Relaxed surfaces of Hf3ZrO8 (I-42m)

Miller indices refer to the conventional cell with roughly a = 5.1 Å, c = 10.5 Å. A slab's termination, or an adsorbate's site, needn't be the most stable one. Unless it was free, the lattice is the bulk crystal's, which may come from another functional.

A (114) slab (15 Hf, 40 O and 5 Zr atoms), relaxed in r2SCAN+rVV10 with the first 24 atoms held:
60
Lattice="7.1499 0 0 3.5749 8.8307 0 0 0 26.1105" pbc="T T F"
Hf 1.787 0.221 11.485
Hf 5.362 0.221 11.485
O 1.797 2.582 11.696
O 5.353 2.582 11.696
O 5.363 7.002 11.702
O 8.937 7.002 11.702
O 3.575 0.824 12.316
O 7.15 0.823 12.316
O 3.575 5.236 12.327
O 7.15 5.251 12.317
Hf 3.575 3.189 12.534
Zr 7.15 3.189 12.534
Hf 5.362 6.157 13.583
Hf 8.937 6.157 13.583
O 1.788 4.107 13.801
O 5.362 4.107 13.801
O 5.353 8.518 13.794
O 8.946 8.518 13.794
O 7.15 2.341 14.426
O 3.575 2.356 14.415
O 3.575 6.76 14.414
O 7.15 6.759 14.414
Zr 3.575 0.294 14.632
Hf 7.15 0.294 14.632
O 5.349 8.808 7.438
O 8.95 8.808 7.438
O 3.575 2.492 8.25
O 7.15 2.501 8.243
Zr 3.575 0.443 8.25
Hf 7.15 0.461 8.282
Hf 1.784 3.142 9.481
Hf 5.366 3.142 9.481
O 5.378 5.413 9.52
O 8.922 5.413 9.52
O 1.764 1.138 9.698
O 5.386 1.138 9.698
O 3.575 8.044 9.992
O 7.15 8.043 10.007
O 3.575 3.761 10.364
O 7.15 3.758 10.371
Zr 3.575 6.022 10.436
Hf 7.15 6.024 10.442
Hf 1.785 3.327 15.676
Hf 5.364 3.327 15.676
O 5.365 5.579 15.755
O 8.935 5.579 15.755
O 1.782 1.309 16.125
O 5.368 1.309 16.125
O 3.575 8.209 16.421
O 7.15 8.212 16.421
O 3.575 3.909 16.589
O 7.15 3.929 16.593
Zr 3.575 6.199 16.646
Hf 7.15 6.209 16.653
Hf 1.792 0.079 17.843
Hf 5.358 0.079 17.843
O 5.394 6.87 17.874
O 8.905 6.87 17.874
O 7.15 0.538 18.668
O 3.575 0.563 18.663

A (111) slab (21 Hf, 56 O and 7 Zr atoms), relaxed in r2SCAN+rVV10 with the first 32 atoms held:
84
Lattice="7.1499 0 0 -3.5749 10.9646 0 0 0 26.6559" pbc="T T F"
Hf 0 9.799 11.217
Zr 3.575 9.799 11.217
O 3.575 5.298 11.545
O 0 5.292 11.563
O 1.788 0.314 11.727
O 5.362 0.314 11.727
Hf -1.787 6.766 12.062
Hf 1.787 6.766 12.062
O 0 7.737 12.396
O 3.575 7.737 12.397
O 1.778 2.756 12.569
O 5.372 2.756 12.569
Hf 0 3.734 12.907
Zr 3.575 3.734 12.907
O 0 10.197 13.235
O 3.575 10.191 13.252
O 1.787 5.213 13.417
O 5.363 5.213 13.417
Hf 1.787 0.701 13.752
Hf 5.362 0.701 13.752
O 0 1.672 14.086
O 3.575 1.672 14.087
O -1.797 7.656 14.259
O 1.797 7.656 14.259
Zr 0 8.633 14.596
Hf 3.575 8.633 14.596
O 0 4.132 14.925
O 3.575 4.126 14.942
O -1.788 10.113 15.107
O 1.788 10.113 15.107
Hf -1.787 5.601 15.441
Hf 1.787 5.601 15.441
O -1.806 9.571 7.391
O 1.806 9.571 7.391
Zr 0 10.701 8.003
Hf 3.575 10.686 8.018
O 1.776 1.053 8.192
O 5.374 1.053 8.192
O 0 6.631 8.202
O 3.575 6.615 8.213
Hf -1.786 7.852 8.722
Hf 1.786 7.852 8.722
O 1.8 3.924 9.096
O 5.349 3.924 9.096
O 0 8.98 9.113
O 3.575 8.972 9.125
Zr 0 4.919 9.54
Hf 3.575 4.93 9.544
O 0 0.409 9.882
O 3.575 0.408 9.884
Hf 1.788 1.88 10.141
Hf 5.362 1.88 10.141
O -1.789 6.315 10.07
O 1.789 6.315 10.07
O 0 2.835 10.581
O 3.575 2.833 10.589
O -1.775 8.77 10.826
O 1.775 8.77 10.826
O 0 6.622 15.833
O 3.575 6.618 15.824
O 1.796 1.591 16.079
O 5.354 1.591 16.079
Zr 0 2.549 16.522
Hf 3.575 2.562 16.525
O 0 9.091 16.595
O 3.575 9.088 16.586
O 1.79 4.032 16.776
O 5.359 4.032 16.776
Hf -1.782 10.478 17.111
Hf 1.782 10.478 17.111
O -1.781 6.422 17.542
O 1.781 6.422 17.542
O 0 0.491 17.567
O 3.575 0.506 17.567
Hf 0 7.546 17.937
Zr 3.575 7.565 17.959
O -1.776 8.793 18.449
O 1.776 8.793 18.449
O 0 3.398 18.482
O 3.575 3.387 18.466
Hf 1.786 4.711 18.642
Hf 5.364 4.711 18.642
O 0 5.829 19.269
O 3.575 5.811 19.272

A (101) slab (9 Hf, 24 O and 3 Zr atoms), relaxed in r2SCAN+rVV10 with the first 14 atoms held:
36
Lattice="5.0557 0 0 -2.5279 5.7663 0 0 0 28.394" pbc="T T F"
O -1.27 3.928 11.806
O 1.264 4.402 12.044
Zr 0 2.442 12.494
O 1.264 0.481 12.945
O 3.785 0.955 13.183
Hf 2.528 4.771 13.63
O 1.27 2.815 14.09
O -1.264 3.294 14.316
Hf 2.528 1.334 14.766
O 1.264 5.14 15.216
O -1.257 5.619 15.443
Hf 0 3.663 15.902
O 3.785 1.712 16.35
O 1.264 2.186 16.588
O 4.19 0.406 7.503
Zr 0.536 4.658 8.24
O 1.461 2.815 8.406
O -0.957 3.17 8.721
Hf 0.064 1.334 9.021
O -0.802 5.741 9.413
O 1.69 5.066 9.771
Hf 2.672 3.307 10.144
O 3.853 1.576 10.682
O 1.307 1.997 10.92
Hf 2.561 0.1 11.382
Zr -0.039 0.238 17.017
O -1.299 4.099 17.47
O 1.193 4.514 17.722
Hf 2.385 2.798 18.252
O 3.374 1.035 18.613
O 0.801 0.338 19.015
Hf -0.068 4.752 19.391
O 0.95 2.906 19.675
O 3.593 3.271 19.992
Hf -0.54 1.431 20.132
O 0.883 5.697 20.886

A (107) slab (24 Hf, 64 O and 8 Zr atoms), relaxed in r2SCAN+rVV10 with the first 38 atoms held:
96
Lattice="5.0557 0 0 -2.5279 18.4384 0 0 0 27.2825" pbc="T T F"
O 3.798 1.416 11.399
O 1.264 17.273 11.602
Hf 2.528 13.346 11.683
O 1.264 9.418 11.763
Hf 0 2.914 12.038
O 1.257 6.849 11.963
O -1.27 17.416 12.113
O -1.264 14.847 12.313
Hf 0 10.92 12.393
O 3.792 6.992 12.474
Zr 2.528 0.488 12.748
O 3.798 4.411 12.677
O 1.27 15.003 12.82
O 1.264 12.421 13.023
Hf 2.528 8.494 13.104
O 1.264 4.566 13.184
O 1.257 1.998 13.384
O -1.27 12.564 13.534
Hf 2.528 16.5 13.459
O -1.264 9.996 13.734
Hf 0 6.068 13.814
O 3.792 2.141 13.895
O 1.27 17.998 14.098
O 1.27 10.151 14.241
Zr 0 14.074 14.17
O 1.264 7.569 14.444
Hf 2.528 3.642 14.525
O -1.264 18.153 14.605
O -1.27 15.584 14.805
Hf 2.528 11.648 14.88
O 3.785 7.712 14.955
Hf 0 1.216 15.235
O 3.792 5.144 15.155
O 1.264 15.727 15.316
O 1.27 13.146 15.519
Zr 0 9.222 15.591
O 1.27 5.299 15.662
O 1.264 2.717 15.865
O 4.161 5.651 7.573
O 1.093 13.764 7.861
O 1.337 3.209 8.2
O -1.097 11.389 8.429
Hf 3.112 7.059 8.476
O 3.706 0.957 8.812
O -0.79 8.602 8.783
Zr 2.145 15.169 8.792
Hf 0.197 4.635 8.915
O 1.774 8.68 9.214
Hf 0.049 12.768 9.231
O 0.929 16.634 9.167
O 1.549 6.091 9.388
Hf 2.472 2.294 9.545
O -1.612 16.775 9.561
Zr 2.946 10.291 9.711
O -1.347 14.197 9.736
O 3.829 3.739 10.074
O 4.049 6.365 10.096
Hf 2.182 18.286 10.107
O 1.481 11.726 10.271
O 1.175 14.359 10.429
Hf 0.309 8.028 10.479
O 1.184 1.214 10.676
O 1.29 3.872 10.767
Hf -0.225 15.994 10.867
O -1.095 11.958 11.038
O -1.132 9.363 11.234
Zr 2.586 5.427 11.375
Hf -0.063 17.138 15.905
O -1.386 13.204 16.037
O -1.436 10.629 16.247
Hf 2.756 6.567 16.409
O 3.752 0.247 16.501
O 3.868 2.901 16.583
O 1.366 8.206 16.847
Hf 2.22 14.539 16.79
O 1.044 10.86 17.028
O 1.227 0.378 17.188
Zr 0.355 4.285 17.181
O -1.493 16.189 17.179
O 3.886 8.392 17.548
Hf -0.424 12.275 17.552
Hf 2.589 1.819 17.708
O 4.16 5.829 17.717
O 0.995 16.449 17.877
O 1.618 5.94 18.104
Hf 2.485 9.818 18.067
O 0.763 13.858 18.058
Hf 0.399 7.42 18.442
Zr 2.344 17.919 18.387
O 1.359 3.152 18.464
O -1.726 13.941 18.479
Hf -0.563 15.473 18.792
O -1.418 11.188 18.853
O 3.711 0.915 19.073
O 1.424 8.801 19.411
O -1.606 16.878 19.714

A (215) slab (21 Hf, 56 O and 7 Zr atoms), relaxed in r2SCAN+rVV10 with the first 30 atoms held:
84
Lattice="9.5269 0 0 -2.8195 9.1001 0 0 0 25.3217" pbc="T T F"
Hf 8.185 3.798 10.938
O 5.993 4.711 10.931
O 4.205 7.433 10.946
Hf 0.739 0.86 11.32
O 1.911 6.319 11.313
O 0.111 9.057 11.324
O 8.366 1.558 11.71
Zr 0 7.022 11.702
O -2.193 7.936 11.695
O 6.058 0.446 12.089
O 4.266 3.165 12.084
Hf 2.08 4.084 12.084
Hf 4.161 1.146 12.466
O 1.968 2.06 12.459
O 0.18 4.782 12.474
O 7.413 3.668 12.841
Hf 3.422 7.309 12.848
O 5.614 6.406 12.852
Zr 5.502 4.371 13.23
O 3.31 5.285 13.223
O 1.522 8.007 13.238
O 0.241 0.514 13.612
Hf 7.583 1.433 13.612
O -0.786 6.895 13.617
O 5.683 2.131 14.002
Hf 6.844 7.595 13.994
O 4.651 8.509 13.987
O 3.389 1.017 14.369
O 1.589 3.755 14.38
Hf -0.602 4.657 14.376
O 0.326 2.129 7.453
O -0.596 8.427 7.547
O 7.789 0.684 7.605
Hf 7.637 2.688 7.685
O 5.803 3.368 7.694
O -0.911 4.422 8.014
Hf 0.206 0.112 8.08
O 1.489 5.441 8.167
O 3.25 2.474 8.287
Hf -0.643 6.413 8.369
Zr 1.459 3.384 8.576
O 6.975 7.084 8.563
O 4.598 5.757 9.02
O 2.688 8.458 8.979
Hf 3.465 0.34 9.09
Hf 4.759 3.606 9.388
O 1.522 0.95 9.45
Hf 2.743 6.416 9.461
O 7.282 2.516 9.642
O 0.507 7.425 9.598
O 5.952 9.015 9.846
Zr 6.78 0.464 10.144
O 4.817 1.563 10.106
O 2.857 4.248 10.126
O 0.517 3.195 10.407
O -1.192 5.778 10.391
Hf 6.076 6.686 10.401
Zr 1.503 1.769 14.919
O -0.771 2.668 14.91
O 7.06 5.263 14.91
Hf 0.8 7.972 15.142
O 4.732 4.194 15.2
O 2.744 6.88 15.21
O -1.164 8.528 15.504
O 7.053 1.028 15.723
O 0.28 5.97 15.681
Hf 4.838 2.014 15.851
Hf 2.832 4.838 15.943
O 6.055 7.529 15.857
Zr 4.1 8.096 16.242
O 2.99 2.699 16.303
O 2.03 9.077 16.338
Hf 6.132 5.028 16.717
O 0.589 1.373 16.758
Hf 8.208 2.037 16.945
O 4.343 5.95 17.016
O 6.08 3.004 17.158
O -1.077 4.043 17.262
Hf -2.172 8.336 17.257
O 1.765 5.076 17.621
Zr -0.077 5.775 17.674
O 8.174 0.038 17.789
O 7.202 6.312 17.841
O -0.27 7.766 17.835

A (213) slab (18 Hf, 48 O and 6 Zr atoms), relaxed in r2SCAN+rVV10 with the first 28 atoms held:
72
Lattice="6.2961 0 0 2.0299 11.1212 0 0 0 26.0585" pbc="T T F"
Hf 5.384 0.166 10.902
O 1.963 9.41 10.991
O 1.385 3.778 11.284
Zr 2.236 1.89 11.375
O 4.098 5.57 11.475
Hf 5.384 3.614 11.848
O 5.554 11.052 11.759
O 6.229 1.736 11.937
O 1.385 7.208 12.225
Hf 2.236 5.338 12.321
O 4.108 9.021 12.407
O 3.524 3.379 12.705
Hf 5.384 7.061 12.794
O 6.23 5.183 12.883
O 7.681 10.673 13.176
Zr 2.236 8.785 13.267
O 2.068 1.343 13.367
O 3.524 6.826 13.65
Hf 5.384 10.509 13.74
O 6.229 8.631 13.829
O 5.651 2.982 14.117
Hf 0.207 1.111 14.213
O 2.078 4.795 14.299
O 3.524 10.274 14.597
Hf 3.355 2.835 14.686
O 4.2 0.957 14.775
O 5.651 6.447 15.068
Zr 6.503 4.559 15.159
O 3.33 1.356 7.443
O 6.323 2.85 7.769
O 7.158 8.73 7.819
Zr 6.104 10.412 7.87
O 4.088 10.302 8.026
Hf 1.284 1.074 8.282
O 3.415 4.536 8.349
Hf 4.394 2.734 8.527
O 6.212 6.187 8.611
O 5.585 0.531 8.723
Hf 1.101 4.421 9.122
O 2.045 2.568 9.307
O 3.312 7.894 9.314
Zr 4.314 6.079 9.489
Hf 7.366 7.824 9.607
O 6.026 9.913 9.747
O 5.53 4.126 9.898
O 1.97 5.951 10.066
O 1.372 0.33 10.264
Hf 4.112 9.403 10.395
O 4.189 2.041 10.452
O 5.524 7.62 10.717
O 2.113 8.229 15.365
O 1.413 2.672 15.602
Hf 3.523 6.455 15.675
O 4.214 4.384 15.787
O 5.659 9.887 15.995
O 6.364 0.585 16.164
O 1.594 5.954 16.311
Hf 6.572 8.011 16.492
Hf 3.305 9.76 16.562
O 3.539 2.16 16.761
O 4.318 7.968 16.762
Zr 4.481 0.293 16.948
O 6.303 4.222 17.348
Hf 1.209 1.98 17.53
O 7.724 9.632 17.452
O 2.159 0.167 17.709
Hf 4.31 3.662 17.774
O 3.531 5.552 18.008
Hf 1.52 5.421 18.163
O 5.583 1.904 18.289
O 6.778 7.097 18.273
O 2.254 3.389 18.609

A (211) slab (15 Hf, 40 O and 5 Zr atoms), relaxed in r2SCAN+rVV10 with the first 22 atoms held:
60
Lattice="6.2961 0 0 0.2065 9.5247 0 0 0 26.1552" pbc="T T F"
Hf 1.118 3.399 11.147
O 5.118 3.946 11.359
O 2.509 8.985 11.48
Hf 0 0 11.699
O 0.948 5.303 11.918
O 4.435 0.812 12.028
Hf 5.384 6.126 12.251
O 3.088 6.667 12.48
O 0.273 2.187 12.585
Zr 4.266 2.728 12.804
O 5.215 8.03 13.022
O 2.395 3.554 13.138
Hf 3.355 8.854 13.356
O 1.058 9.402 13.568
O 4.539 4.915 13.689
Hf 2.236 5.455 13.908
O 2.978 1.233 14.127
O 0.375 6.268 14.237
Hf 1.118 2.057 14.46
O 5.118 2.598 14.689
O 2.51 7.642 14.794
Zr 0.207 8.183 15.013
O 3.246 4.336 7.633
O 6.041 9.065 7.862
O 2.06 1.243 8.023
O 5.711 5.563 8.087
Zr 0.114 1.33 8.307
Hf 1.539 4.969 8.292
O 1.557 6.926 8.695
Hf 5.732 7.415 8.941
O 4.545 2.071 8.974
O 0.399 3.484 9.122
Hf 4.495 4.212 9.245
O 3.919 8.449 9.431
Hf 3.006 0.87 9.718
O 2.506 4.851 10.017
O 0.715 1.064 10.173
O 4.576 6.206 10.29
Zr 2.617 7.124 10.503
O 0.311 7.735 10.761
O 2.833 2.436 10.942
O 4.782 9.148 15.215
O 0.994 3.847 15.4
Hf 4.997 4.446 15.661
O 3.051 5.364 15.872
O 0.415 0.973 15.981
O 5.116 6.712 16.147
Hf 4.4 1.176 16.461
O 3.717 3.123 16.723
Hf 3.12 7.345 16.918
O 0.927 8.091 17.078
Zr 1.882 4.136 17.244
O 3.074 9.492 17.189
O 6.03 4.638 17.471
Hf 1 0.68 17.814
Hf 6.068 6.59 17.878
O 5.361 0.791 18.137
O 1.893 6.002 18.081
O 1.585 2.46 18.288
O 4.357 7.221 18.53
